Relaxed point defects in Cd2CuGaSeS3 (Cm)

Each is one defect in a periodic cell, named by the atoms that it adds and removes. Nearby atoms may have rearranged, and its site needn't be the most stable one. Unless it was free, the lattice is the bulk crystal's, which may come from another functional.

One Cu vacancy (Cd16Cu7Ga8S24Se8), relaxed in r2SCAN:
63
Lattice="-7.9977 -7.9133 -0.0004 7.9977 -7.9133 0.0004 0.0213 23.74 11.4245" pbc="T T T"
Cd 0.025 -13.889 0.048
Cd 0.025 -1.938 0.048
Cd -4.034 -9.955 0.054
Cd -4.034 -5.872 0.054
S 2 -9.873 1.541
S 2 -5.954 1.541
S -1.984 -9.857 1.566
S -1.984 -5.97 1.566
S 5.978 -5.966 1.559
S -6.005 -5.833 1.579
S 1.993 -2.08 1.58
S -2.019 -1.947 1.558
Cu 2.134 -7.913 2.745
Cu -1.879 -3.956 2.741
Cu 6.119 -3.958 2.741
Ga 1.952 -3.993 2.769
Ga -6.046 -3.92 2.769
Ga -2.033 0 2.844
Ga 5.972 0 2.856
Se 0.065 0 3.962
S 4.058 0 4.039
S 0.028 -3.977 4.055
S -3.983 0 4.069
Se -3.984 3.935 4.063
S 0.028 3.977 4.055
Se 4.014 3.979 4.063
Se 0.064 7.913 4.083
Cd 0.003 -1.975 5.644
Cd 0.003 1.975 5.644
Cd -3.994 1.925 5.728
Cd 4.018 1.893 5.668
Cd 0.01 5.875 5.73
Cd -3.979 6.02 5.667
Cd 4.004 5.989 5.728
Cd 0.01 9.951 5.73
S 2.008 1.953 7.236
S -5.99 5.96 7.236
S -1.973 2.003 7.259
S -1.994 5.904 7.273
S 6.024 5.91 7.259
S 2.013 5.969 7.295
S -1.994 9.923 7.273
S 2.013 9.858 7.295
Cu 2.14 3.943 8.446
Cu 6.129 7.913 8.444
Cu 2.14 11.883 8.446
Ga -2.023 3.95 8.513
Ga -6.027 7.913 8.479
Cu -1.848 7.913 8.455
Ga -2.023 11.876 8.513
Ga 1.975 7.913 8.561
S 0.043 15.827 9.744
S 0.036 7.913 9.801
S -3.954 11.883 9.763
Se 0.037 11.867 9.773
S 4.043 11.857 9.763
Se -3.952 15.827 9.811
Se 4.031 15.827 9.753
Se 0.037 19.786 9.773
Cd 4.018 13.792 11.41
Cd 0.011 13.908 11.416
Cd 0.011 17.745 11.416
Cd 4.018 17.861 11.41
